Relaxed structures from a DFT study of a Si dangling bond (backed by two Si and one O) near the interface of HfO2/SiO2 on Si(001)

They can include metastable forms and reference structures, such as a clean host or a free molecule. Learned potentials proposed many of the starting structures, and made any amorphous part.

A reaction's end (H5Hf33O130Si122, charge +1), relaxed in r2SCAN:
290
Lattice="10.8885 0 0 0 10.8885 0 1.0762 -0.3654 37.9438" pbc="T T T"
O 2.855 2.735 0.145
O 8.318 8.119 0.199
Si 9.465 9.27 0.245
Si 4.037 3.858 0.269
Si 1.591 1.738 0.401
Si 2.007 7.048 0.354
Si 4.105 9.392 0.401
Si 7.516 1.801 0.546
Si 7.203 6.972 0.479
Si 9.186 3.584 0.587
Si 0.245 8.147 1.524
Si 2.826 0.055 1.598
Si 5.678 2.782 1.635
Si 8.488 0.024 1.696
Si 3.032 5.466 1.704
Si 5.634 8.198 1.727
Si 0.101 2.769 1.842
Si 8.31 5.386 1.784
Si 4.273 1.381 2.96
Si 9.788 6.797 2.983
Si 1.53 9.532 2.982
Si 7.036 9.577 3.03
Si 6.927 4.104 3.144
Si 1.563 4.163 3.056
Si 4.343 6.808 3.114
Si 9.783 1.298 3.18
Si 5.63 0.03 4.37
Si 2.929 2.741 4.361
Si 8.347 2.706 4.428
Si 0.216 5.494 4.431
Si 2.912 8.192 4.372
Si 8.405 8.169 4.353
Si 5.644 5.469 4.519
Si 0.256 10.837 4.478
Si 1.605 1.374 5.773
Si 6.979 1.364 5.774
Si 4.25 4.083 5.791
Si 9.73 4.092 5.761
Si 7.058 6.838 5.789
Si 1.571 6.851 5.776
Si 4.284 9.545 5.75
Si 9.734 9.5 5.784
Si 2.949 0.022 7.147
Si 8.359 -0.005 7.106
Si 0.209 2.728 7.117
Si 5.633 2.732 7.131
Si 8.389 5.448 7.15
Si 2.912 5.473 7.129
Si 5.661 8.191 7.124
Si 0.204 8.165 7.157
Si 4.307 1.382 8.516
Si 9.713 1.363 8.468
Si 1.552 4.116 8.478
Si 6.996 4.084 8.493
Si 4.299 6.812 8.488
Si 9.741 6.804 8.523
Si 1.569 9.538 8.496
Si 7.022 9.544 8.497
Si 11.051 -0.011 9.832
Si 8.34 2.702 9.848
Si 2.941 2.791 9.826
Si 2.952 8.184 9.85
Si 5.685 0.024 9.858
Si 5.651 5.447 9.867
Si 11.091 5.442 9.878
Si 8.367 8.168 9.867
Si 1.562 1.39 11.084
Si 9.681 4.078 11.195
Si 1.581 6.82 11.206
Si 6.998 6.819 11.236
Si 4.353 9.536 11.196
Si 7.015 1.353 11.282
Si 4.298 4.11 11.263
Si 9.7 9.528 11.253
Si 2.962 0.082 12.403
Si 11.033 2.647 12.456
Si 5.648 2.727 12.638
Si 8.328 5.423 12.602
Si 2.971 5.547 12.608
Si 5.68 8.186 12.638
Si 11.13 8.188 12.568
Si 8.316 -0.063 12.679
Si 1.585 4.026 13.726
Si 1.665 9.619 13.763
Si 4.272 1.307 13.928
Si 9.758 1.282 13.928
Si 9.697 6.906 13.942
Si 6.947 4.105 14.042
Si 4.252 6.944 14.063
Si 6.988 9.491 14.169
Si 10.721 5.039 14.785
Si 2.635 2.482 15.107
Si 0.537 0.176 15.188
Si 8.601 2.857 15.169
Si 3.283 8.803 15.239
Si 5.819 5.772 15.338
Si 5.096 10.422 15.26
Si 8.198 7.869 15.509
O 1.537 1.396 15.625
O 9.742 4.027 15.57
O 7.058 6.745 15.781
H 2.195 5.808 16.254
O 3.08 3.308 16.423
O 8.129 2.115 16.532
O 11.184 10.25 16.587
H 5.371 -0.026 16.657
O 5.064 5.445 16.738
H 1.88 6.344 16.666
O 2.507 8.707 16.705
O 8.91 8.109 16.963
Si 1.286 9.385 17.566
O 6.45 3.57 17.813
O 10.108 5.912 17.862
Si 7.82 2.727 18.011
Si 2.588 3.371 17.975
O 1.055 3.953 18.031
Si 5.295 4.661 18.132
Si 9.812 7.486 18.183
O 11.246 8.232 18.209
O 9.199 3.507 18.417
O 2.687 1.89 18.578
O 3.81 4.221 18.646
Si 10.496 4.499 18.606
O 1.95 10.274 18.729
O 7.394 1.567 19.017
O 5.959 5.563 19.291
Si 2.072 0.775 19.565
O 9.036 7.678 19.61
O 0.577 1.314 19.911
O 6.664 10.092 19.982
O 10.692 4.771 20.168
Si 7.527 0.564 20.272
O 9.132 0.293 20.387
Si 6.397 5.198 20.816
O 2.945 0.591 20.897
Si 10.378 1.055 21.058
O 7.842 4.539 21.067
Si 9.221 7.99 21.207
Hf 6.003 8.824 21.331
O 5.292 4.165 21.437
O 6.395 6.677 21.497
O 10.397 8.96 21.524
O 7.103 1.205 21.678
O 3.263 5.766 21.655
Hf 9.73 4.484 21.826
O 4.148 8.243 21.846
O 10.024 2.442 21.892
O 7.883 8.583 22.025
O 9.342 6.593 22.076
O 1.554 7.701 22.141
O 2.865 3.15 22.173
Si 3.898 4.377 22.198
O 10.999 0.284 22.34
Si 3.022 7.197 22.358
O 5.387 10.298 22.588
Hf 3.164 1.047 22.819
O 11.304 4.825 23.129
Hf 0.691 9.239 23.108
Hf 7.594 6.657 23.328
O 2.577 9.962 23.285
Hf 6.584 0.859 23.566
O 4.917 1.982 23.6
O 1.583 1.82 23.721
O 6.479 5.033 23.809
O 3.844 4.621 23.85
O 8.869 4.874 23.931
Hf 10.432 1.546 23.97
O 8.41 1.995 24.013
O 3.358 7.229 24.032
O 5.888 7.642 24.014
Hf 4.435 9.21 24.134
Hf 1.85 3.837 24.172
O 11.465 7.837 24.645
Hf 10.434 6.041 24.73
O 10.639 10.607 24.733
O 8.737 7.465 24.781
O 6.217 10.157 24.905
O 3.715 0.353 25.045
Hf 7.507 3.624 25.009
Hf 5.048 5.945 24.977
O 11.004 3.091 25.254
O 1.386 5.492 25.455
O 6.589 1.684 25.562
Hf 4.551 2.218 25.739
O 2.72 3.018 25.892
O 5.593 4.03 25.915
Hf 2.157 7.328 26.004
O 3.718 8.784 26.029
O 6.703 6.285 26.313
O 3.763 6.038 26.498
O 8.601 9.779 26.522
O 9.795 6.004 26.601
Hf 6.816 -0.241 26.774
O 1.455 0.785 26.843
Hf 8.301 7.597 26.782
Hf 10.52 10.429 26.789
O 8 3.769 26.899
O 1.28 9.127 26.861
Hf 3.016 10.483 26.903
O 9.924 1.464 27.024
Hf 0.938 2.724 27.156
O 4.693 0.886 27.35
O 6.5 8.814 27.559
Hf 6.511 4.924 27.884
O 9.975 7.953 28.015
O 1.943 6.909 28.061
O 7.27 1.138 28.199
O 10.391 3.923 28.199
O 2.245 3.795 28.312
Hf 8.877 2.504 28.375
O 4.91 3.66 28.426
Hf 3.376 5.479 28.484
O 8.024 6.182 28.539
Hf 9.956 5.863 28.747
O 5.224 6.387 28.841
O 2.77 9.729 28.859
O 10.62 10.342 28.869
Hf 0.835 8.521 28.972
Hf 5.6 1.885 29.205
O 0.924 1.875 29.34
O 7.299 3.481 29.398
Hf 5.765 8.328 29.389
O 5.408 10.485 29.653
O 3.729 1.513 29.894
O 11.07 6.946 30.109
Hf 2.355 2.976 30.197
O 9.279 1.892 30.269
O 2.908 5.118 30.372
O 7.379 8.203 30.369
Hf 3.605 10.367 30.515
Hf 10.899 0.498 30.581
O 9.536 4.676 30.735
O 4.4 8.475 30.885
O 0.923 9.371 30.88
O 5.85 2.511 31.234
Hf 7.928 3.255 31.39
O 1.942 0.869 31.6
O 1.054 3.699 31.647
Si 7.709 8.411 31.937
Si 10.576 4.515 31.953
O 3.501 3.389 32.066
O 7.071 4.936 32.074
Hf 11.162 7.877 32.132
O 9.171 7.852 32.202
O 9.879 0.098 32.27
O 2.393 7.221 32.254
O 7.458 9.96 32.304
Si 4.829 2.606 32.508
Hf 2.514 5.194 32.451
O 7.808 1.717 32.625
O 11.234 5.825 32.618
O 3.207 9.846 32.693
O 6.499 7.598 32.758
Si 8.405 0.254 32.913
O 4.257 1.125 32.884
O 4.72 5.951 32.94
Si 2.743 0.483 32.987
Hf 4.053 7.961 32.953
O 9.758 3.602 33.058
Si 6.37 5.945 33.088
O 5.437 3.322 33.843
O 11.195 8.723 33.927
O 1.921 0.784 34.31
O 2.43 5.203 34.416
O 8.259 0.071 34.538
O 7.179 5.839 34.505
Si 9.977 3.445 34.717
O 3.41 7.623 34.814
O 11.501 2.89 35.067
O 9.252 7.471 35.243
O 3.481 2.543 35.332
O 8.783 2.518 35.253
O 9.633 4.918 35.279
Si 1.949 1.963 35.432
Si 5.108 2.801 35.367
Si 2.436 6.458 35.431
Si 10.75 8.14 35.353
Si 7.807 1.248 35.546
O 6.194 1.575 35.521
Si 8.479 6.063 35.463
O 11.819 6.987 35.735
O 5.434 3.808 36.614
O 10.799 9.227 36.597
O 1.854 1.276 36.903
O 2.866 5.888 36.898
O 8.153 0.785 37.05
O 7.86 5.995 36.969
H 5.834 9.601 37.139
H 10.756 3.649 37.209
O 4.099 7.891 37.876

A reaction's end (H5Hf33O130Si122, charge +1), relaxed in HSE06:
290
Lattice="10.8885 0 0 0 10.8885 0 1.0762 -0.3654 37.9438" pbc="T T T"
O 2.857 2.723 0.159
O 8.322 8.111 0.217
Si 4.034 3.846 0.288
Si 9.464 9.264 0.265
Si 1.596 1.726 0.419
Si 2.007 7.052 0.372
Si 4.104 9.39 0.42
Si 7.202 6.972 0.497
Si 7.51 1.797 0.575
Si 9.176 3.573 0.617
Si 0.244 8.146 1.54
Si 2.828 0.051 1.616
Si 8.485 0.016 1.71
Si 5.673 2.779 1.656
Si 3.029 5.461 1.712
Si 5.633 8.194 1.74
Si 8.306 5.384 1.798
Si 0.102 2.76 1.851
Si 4.271 1.377 2.973
Si 9.785 6.794 2.99
Si 1.528 9.53 2.994
Si 7.034 9.572 3.04
Si 1.561 4.158 3.06
Si 4.342 6.801 3.12
Si 9.783 1.291 3.187
Si 6.924 4.103 3.155
Si 5.629 0.026 4.373
Si 2.927 2.74 4.365
Si 8.349 2.705 4.427
Si 0.214 5.489 4.428
Si 2.912 8.188 4.373
Si 8.404 8.165 4.357
Si 5.643 5.467 4.527
Si 0.256 10.835 4.485
Si 4.284 9.542 5.748
Si 1.605 1.374 5.774
Si 6.979 1.363 5.768
Si 4.248 4.081 5.79
Si 9.732 4.091 5.758
Si 1.566 6.846 5.767
Si 7.058 6.837 5.79
Si 9.732 9.497 5.783
Si 2.951 0.019 7.141
Si 8.359 -0.003 7.096
Si 0.211 2.729 7.113
Si 5.635 2.73 7.121
Si 8.392 5.449 7.144
Si 2.906 5.473 7.117
Si 0.204 8.159 7.146
Si 5.661 8.192 7.119
Si 4.312 1.38 8.505
Si 9.713 1.363 8.454
Si 1.557 4.116 8.471
Si 6.998 4.083 8.476
Si 4.29 6.811 8.469
Si 9.742 6.808 8.516
Si 1.569 9.531 8.477
Si 7.024 9.548 8.485
Si 5.691 0.026 9.848
Si 11.054 -0.017 9.802
Si 8.344 2.706 9.83
Si 2.95 2.787 9.813
Si 5.643 5.446 9.831
Si 2.952 8.185 9.833
Si 11.095 5.444 9.863
Si 8.365 8.177 9.853
Si 1.56 1.38 11.048
Si 4.315 4.107 11.243
Si 9.68 4.086 11.171
Si 1.585 6.825 11.189
Si 6.978 6.818 11.191
Si 4.35 9.54 11.178
Si 9.703 9.542 11.235
Si 7.022 1.36 11.266
Si 2.963 0.09 12.38
Si 11.055 2.653 12.405
Si 8.316 5.453 12.539
Si 11.115 8.188 12.541
Si 5.667 2.73 12.63
Si 2.976 5.532 12.572
Si 5.678 8.183 12.606
Si 8.329 -0.039 12.667
Si 1.565 4.027 13.662
Si 1.667 9.613 13.728
Si 4.278 1.311 13.909
Si 9.78 1.322 13.902
Si 9.708 6.836 13.867
Si 6.993 4.12 14.007
Si 4.258 6.926 14.03
Si 6.997 9.487 14.125
Si 10.886 5.143 14.92
Si 0.557 0.195 15.139
Si 2.628 2.513 15.052
Si 8.7 2.954 15.155
Si 3.285 8.782 15.193
Si 5.096 10.403 15.216
Si 5.848 5.771 15.298
Si 8.227 7.846 15.42
O 1.557 1.405 15.588
O 9.816 4.093 15.619
O 7.07 6.757 15.755
H 0.759 5.774 16.074
O 3.035 3.335 16.397
O 8.194 2.193 16.512
H 5.373 -0.061 16.618
O 11.211 10.27 16.553
O 5.115 5.427 16.714
O 2.497 8.667 16.669
O 8.927 8.064 16.927
H 10.776 5.928 17.075
Si 1.319 9.41 17.513
O 6.481 3.57 17.859
O 10.222 5.945 17.92
Si 7.846 2.725 17.994
Si 2.623 3.369 17.953
O 1.085 3.967 18.104
Si 5.324 4.67 18.114
Si 9.794 7.624 18.204
O 11.242 8.292 18.207
O 9.211 3.529 18.467
O 2.693 1.899 18.575
O 3.841 4.216 18.619
Si 10.541 4.406 18.721
O 1.985 10.283 18.689
O 7.453 1.538 18.979
O 5.959 5.575 19.291
Si 2.083 0.771 19.543
O 9.034 7.681 19.621
O 0.578 1.288 19.899
O 6.672 10.086 19.965
O 10.675 4.809 20.233
Si 7.537 0.554 20.253
O 9.138 0.275 20.398
Si 6.378 5.207 20.817
O 2.942 0.595 20.883
Si 10.385 1.041 21.054
O 7.816 4.543 21.087
Si 9.204 7.988 21.237
Hf 5.987 8.824 21.311
O 5.271 4.184 21.44
O 6.383 6.684 21.501
O 10.382 8.946 21.552
O 7.096 1.2 21.65
O 3.24 5.774 21.67
O 4.144 8.242 21.844
O 10.029 2.433 21.873
Hf 9.68 4.464 21.888
O 7.864 8.582 22.023
O 9.312 6.586 22.08
O 1.554 7.716 22.148
O 2.856 3.161 22.181
Si 3.881 4.39 22.207
O 11.002 0.28 22.34
Si 3.018 7.209 22.367
O 5.401 10.283 22.585
Hf 3.146 1.053 22.805
Hf 0.695 9.244 23.123
O 11.273 4.815 23.152
Hf 7.568 6.666 23.343
O 2.582 9.969 23.28
Hf 6.582 0.863 23.545
O 4.901 1.962 23.584
O 1.572 1.83 23.71
O 6.471 5.037 23.827
O 3.834 4.627 23.855
O 8.853 4.877 23.934
Hf 10.433 1.547 23.973
O 8.407 2.009 24
O 3.354 7.24 24.037
O 5.877 7.64 24.038
Hf 4.434 9.221 24.143
Hf 1.839 3.842 24.188
Hf 10.423 6.05 24.742
O 11.458 7.842 24.654
O 10.638 10.618 24.739
O 8.727 7.456 24.788
O 6.216 10.175 24.902
Hf 7.487 3.624 25.028
Hf 5.038 5.939 24.997
O 3.707 0.348 25.052
O 11.005 3.077 25.264
O 6.58 1.696 25.535
O 1.376 5.501 25.455
Hf 4.539 2.204 25.723
O 2.713 3.014 25.89
O 5.577 4.024 25.924
Hf 2.153 7.332 26.018
O 3.707 8.792 26.032
O 6.697 6.279 26.326
O 3.751 6.045 26.508
O 8.603 9.779 26.526
O 9.786 6.008 26.61
Hf 6.818 -0.237 26.773
Hf 8.298 7.595 26.797
Hf 10.521 10.437 26.802
O 1.453 0.784 26.854
O 7.982 3.77 26.913
O 1.278 9.131 26.874
Hf 3.011 10.483 26.923
O 9.924 1.467 27.042
Hf 0.933 2.72 27.177
O 4.692 0.898 27.342
O 6.506 8.827 27.568
Hf 6.51 4.933 27.908
O 9.972 7.945 28.024
O 1.943 6.914 28.067
O 7.258 1.152 28.188
O 10.383 3.925 28.204
O 2.244 3.793 28.32
Hf 8.87 2.508 28.39
O 4.912 3.684 28.459
Hf 3.375 5.479 28.499
O 8.023 6.191 28.548
Hf 9.955 5.866 28.76
O 5.217 6.404 28.847
O 2.768 9.734 28.875
O 10.62 10.338 28.872
Hf 0.83 8.52 28.983
Hf 5.596 1.893 29.215
O 0.92 1.878 29.353
O 7.3 3.481 29.414
Hf 5.767 8.344 29.402
O 5.403 10.496 29.648
O 3.728 1.52 29.897
O 11.068 6.944 30.111
Hf 2.352 2.981 30.21
O 9.269 1.882 30.271
O 2.894 5.112 30.376
O 7.376 8.224 30.384
Hf 3.608 10.38 30.53
Hf 10.892 0.494 30.591
O 9.545 4.66 30.759
O 4.411 8.496 30.898
O 0.902 9.368 30.885
O 5.854 2.503 31.247
Hf 7.93 3.253 31.411
O 1.941 0.86 31.603
O 1.063 3.696 31.667
Si 7.716 8.415 31.95
Si 10.585 4.506 31.976
O 3.512 3.397 32.062
O 7.071 4.93 32.095
O 9.176 7.852 32.197
Hf 11.164 7.874 32.151
O 9.88 0.105 32.278
O 2.404 7.222 32.261
O 7.47 9.959 32.328
Si 4.828 2.603 32.516
Hf 2.523 5.198 32.468
O 7.818 1.714 32.633
O 11.247 5.822 32.617
O 3.205 9.849 32.696
O 6.51 7.597 32.765
Si 8.413 0.255 32.933
O 4.246 1.123 32.871
Si 2.736 0.482 32.995
O 4.733 5.963 32.954
Hf 4.059 7.965 32.971
O 9.776 3.602 33.086
Si 6.381 5.949 33.106
O 5.427 3.306 33.855
O 11.183 8.718 33.94
O 1.917 0.788 34.313
O 2.44 5.221 34.424
O 7.188 5.847 34.518
O 8.267 0.076 34.554
Si 9.988 3.441 34.747
O 3.417 7.633 34.821
O 11.51 2.885 35.093
O 3.485 2.525 35.34
O 8.795 2.508 35.264
O 9.629 4.91 35.3
O 9.26 7.461 35.256
Si 5.109 2.786 35.384
Si 2.446 6.47 35.446
Si 10.752 8.139 35.373
O 6.203 1.569 35.522
Si 1.954 1.951 35.454
Si 8.483 6.061 35.486
Si 7.815 1.247 35.567
O 11.829 6.994 35.736
O 5.432 3.787 36.63
O 10.798 9.218 36.615
O 1.867 1.255 36.913
O 2.871 5.903 36.908
O 7.859 6 36.983
O 8.151 0.795 37.07
H 10.729 3.627 37.228
H 5.828 9.597 37.155
O 4.094 7.895 37.898

A reaction's end (H5Hf33O130Si122, charge +1), relaxed in HSE06:
290
Lattice="10.8885 0 0 0 10.8885 0 1.0762 -0.3654 37.9438" pbc="T T T"
O 2.857 2.721 0.178
O 8.321 8.111 0.233
Si 4.035 3.843 0.289
Si 9.466 9.26 0.263
Si 1.595 1.724 0.421
Si 2.008 7.048 0.367
Si 4.106 9.389 0.426
Si 7.202 6.968 0.498
Si 7.511 1.794 0.572
Si 9.178 3.57 0.62
Si 0.245 8.14 1.54
Si 2.827 0.049 1.621
Si 8.486 0.012 1.71
Si 5.675 2.774 1.657
Si 3.028 5.458 1.712
Si 5.633 8.19 1.744
Si 8.305 5.38 1.803
Si 0.101 2.756 1.857
Si 4.272 1.374 2.978
Si 9.787 6.79 2.994
Si 1.527 9.524 2.996
Si 7.035 9.569 3.043
Si 1.561 4.156 3.064
Si 4.34 6.797 3.123
Si 9.781 1.286 3.19
Si 6.923 4.098 3.159
Si 5.629 0.022 4.378
Si 2.926 2.736 4.369
Si 8.346 2.698 4.431
Si 0.214 5.485 4.436
Si 2.911 8.184 4.378
Si 8.404 8.161 4.361
Si 5.64 5.462 4.53
Si 0.254 10.828 4.488
Si 1.603 1.368 5.776
Si 6.978 1.357 5.776
Si 4.247 4.076 5.796
Si 9.729 4.084 5.761
Si 1.569 6.843 5.777
Si 7.056 6.831 5.793
Si 4.283 9.538 5.753
Si 9.732 9.492 5.789
Si 2.948 0.015 7.145
Si 8.358 -0.01 7.105
Si 0.207 2.722 7.116
Si 5.631 2.725 7.13
Si 8.388 5.44 7.148
Si 2.909 5.468 7.128
Si 5.66 8.185 7.123
Si 0.203 8.156 7.155
Si 4.306 1.375 8.512
Si 9.711 1.357 8.463
Si 1.55 4.11 8.473
Si 6.995 4.077 8.487
Si 4.297 6.807 8.482
Si 9.74 6.797 8.518
Si 1.568 9.531 8.488
Si 7.021 9.539 8.492
Si 11.051 -0.019 9.818
Si 8.338 2.697 9.84
Si 2.941 2.785 9.816
Si 2.952 8.181 9.841
Si 5.685 0.018 9.851
Si 5.65 5.441 9.854
Si 11.091 5.436 9.869
Si 8.366 8.163 9.856
Si 1.561 1.381 11.065
Si 4.3 4.105 11.249
Si 9.679 4.074 11.182
Si 1.581 6.816 11.191
Si 6.994 6.814 11.219
Si 4.353 9.53 11.186
Si 9.699 9.525 11.238
Si 7.013 1.349 11.271
Si 2.963 0.08 12.386
Si 11.032 2.636 12.431
Si 11.129 8.187 12.547
Si 5.647 2.723 12.624
Si 8.326 5.424 12.58
Si 2.976 5.546 12.586
Si 5.68 8.178 12.621
Si 8.315 -0.068 12.662
Si 1.593 4.012 13.683
Si 1.668 9.615 13.741
Si 4.272 1.303 13.911
Si 9.758 1.278 13.907
Si 9.691 6.909 13.916
Si 6.951 4.106 14.018
Si 4.255 6.939 14.047
Si 6.99 9.48 14.145
Si 10.718 5.029 14.722
Si 2.631 2.482 15.085
Si 8.605 2.86 15.143
Si 0.54 0.174 15.159
Si 3.285 8.799 15.213
Si 5.098 10.413 15.23
Si 5.827 5.769 15.32
O 9.75 4.029 15.525
Si 8.2 7.866 15.493
O 1.531 1.398 15.585
O 7.062 6.743 15.755
H 2.034 5.826 16.111
O 3.054 3.313 16.402
O 8.134 2.131 16.51
H 1.727 6.358 16.539
H 5.378 -0.041 16.626
O 11.197 10.254 16.561
O 5.082 5.434 16.721
O 2.511 8.706 16.68
O 8.911 8.106 16.946
Si 1.296 9.391 17.54
O 6.453 3.561 17.813
O 10.11 5.927 17.868
Si 7.83 2.73 17.993
Si 2.58 3.379 17.956
O 1.056 3.978 18.028
Si 5.301 4.654 18.118
Si 9.816 7.5 18.172
O 11.249 8.245 18.183
O 9.201 3.521 18.39
O 2.664 1.902 18.563
O 3.812 4.216 18.617
Si 10.494 4.511 18.6
O 1.961 10.281 18.7
O 7.423 1.562 18.996
O 5.954 5.553 19.284
Si 2.065 0.777 19.545
O 9.052 7.704 19.601
O 0.565 1.29 19.898
O 6.658 10.101 19.967
O 10.674 4.761 20.164
Si 7.524 0.567 20.26
O 9.124 0.289 20.4
Si 6.384 5.199 20.813
O 2.938 0.607 20.876
Si 10.375 1.05 21.055
O 7.825 4.543 21.076
Si 9.215 7.99 21.203
Hf 5.996 8.824 21.309
O 5.276 4.178 21.437
O 6.38 6.678 21.488
O 10.381 8.954 21.558
O 7.086 1.212 21.658
O 3.251 5.779 21.665
Hf 9.717 4.483 21.823
O 4.15 8.248 21.846
O 10.025 2.438 21.884
O 7.87 8.573 22.005
O 9.326 6.588 22.06
O 1.559 7.721 22.143
O 2.858 3.167 22.179
Si 3.887 4.392 22.203
O 11.001 0.287 22.337
Si 3.022 7.212 22.362
O 5.408 10.283 22.585
Hf 3.146 1.057 22.801
O 11.281 4.821 23.134
Hf 0.695 9.249 23.116
Hf 7.582 6.659 23.32
O 2.586 9.975 23.276
Hf 6.58 0.865 23.549
O 4.899 1.966 23.586
O 1.575 1.835 23.709
O 6.474 5.039 23.82
O 3.839 4.631 23.852
O 8.858 4.882 23.927
Hf 10.431 1.559 23.96
O 8.404 2.005 24.007
O 3.357 7.242 24.033
O 5.884 7.639 24.024
Hf 4.438 9.218 24.134
Hf 1.842 3.847 24.177
O 11.46 7.846 24.648
Hf 10.424 6.05 24.726
O 10.64 10.628 24.735
O 8.728 7.457 24.776
O 6.215 10.173 24.905
Hf 7.498 3.631 25.015
Hf 5.045 5.946 24.988
O 3.708 0.354 25.055
O 11.005 3.087 25.257
O 1.377 5.504 25.445
O 6.578 1.698 25.539
Hf 4.541 2.213 25.721
O 2.713 3.022 25.887
O 5.584 4.032 25.922
Hf 2.154 7.335 26.008
O 3.707 8.794 26.025
O 6.697 6.288 26.324
O 3.753 6.048 26.502
O 8.607 9.783 26.521
O 9.788 6.013 26.6
Hf 6.823 -0.233 26.77
Hf 8.302 7.598 26.783
Hf 10.525 10.444 26.791
O 1.456 0.79 26.855
O 7.985 3.772 26.909
O 1.279 9.136 26.869
Hf 3.016 10.487 26.913
O 9.929 1.474 27.041
Hf 0.935 2.727 27.163
O 4.691 0.905 27.345
O 6.511 8.832 27.567
Hf 6.51 4.935 27.897
O 9.975 7.947 28.018
O 1.938 6.913 28.061
O 7.261 1.154 28.189
O 10.385 3.93 28.202
O 2.244 3.797 28.317
Hf 8.872 2.514 28.382
O 4.912 3.685 28.454
Hf 3.375 5.483 28.489
O 8.026 6.19 28.541
Hf 9.958 5.873 28.746
O 5.216 6.407 28.844
O 2.771 9.731 28.87
O 10.623 10.342 28.868
Hf 0.832 8.525 28.975
Hf 5.596 1.895 29.208
O 0.922 1.882 29.358
O 7.298 3.483 29.411
Hf 5.77 8.345 29.396
O 5.402 10.494 29.646
O 3.73 1.521 29.901
O 11.065 6.951 30.11
Hf 2.356 2.984 30.204
O 9.268 1.884 30.268
O 2.896 5.118 30.373
O 7.377 8.224 30.384
Hf 3.607 10.379 30.523
Hf 10.893 0.498 30.583
O 9.545 4.657 30.765
O 4.415 8.496 30.899
O 0.909 9.371 30.881
O 5.858 2.503 31.248
Hf 7.93 3.254 31.401
O 1.943 0.861 31.607
O 1.069 3.7 31.667
Si 7.718 8.42 31.948
Si 10.589 4.507 31.976
O 3.517 3.402 32.061
O 7.077 4.931 32.1
Hf 11.166 7.876 32.139
O 9.178 7.86 32.201
O 9.884 0.106 32.277
O 2.406 7.226 32.261
O 7.471 9.964 32.328
Si 4.831 2.607 32.514
Hf 2.524 5.202 32.458
O 7.825 1.721 32.639
O 11.249 5.826 32.616
O 3.213 9.852 32.7
O 6.516 7.601 32.768
Si 8.418 0.26 32.928
O 4.247 1.132 32.885
Si 2.74 0.484 32.995
O 4.738 5.966 32.954
Hf 4.064 7.968 32.963
O 9.79 3.603 33.095
Si 6.386 5.952 33.105
O 5.428 3.31 33.858
O 11.19 8.713 33.939
O 1.922 0.788 34.317
O 2.444 5.22 34.42
O 7.191 5.849 34.521
O 8.273 0.077 34.552
Si 9.995 3.442 34.749
O 3.425 7.634 34.822
O 11.516 2.886 35.108
O 8.806 2.508 35.276
O 9.633 4.909 35.311
O 9.266 7.459 35.266
O 3.49 2.523 35.355
Si 5.114 2.786 35.381
Si 2.453 6.47 35.438
Si 10.759 8.135 35.369
O 6.21 1.573 35.526
Si 1.958 1.949 35.456
Si 8.486 6.06 35.486
Si 7.821 1.248 35.563
O 11.838 6.995 35.745
O 5.434 3.783 36.636
O 10.8 9.213 36.618
O 1.87 1.252 36.919
O 2.88 5.901 36.905
O 7.861 5.999 36.986
O 8.152 0.792 37.07
H 10.738 3.63 37.238
H 5.831 9.598 37.163
O 4.095 7.896 37.908
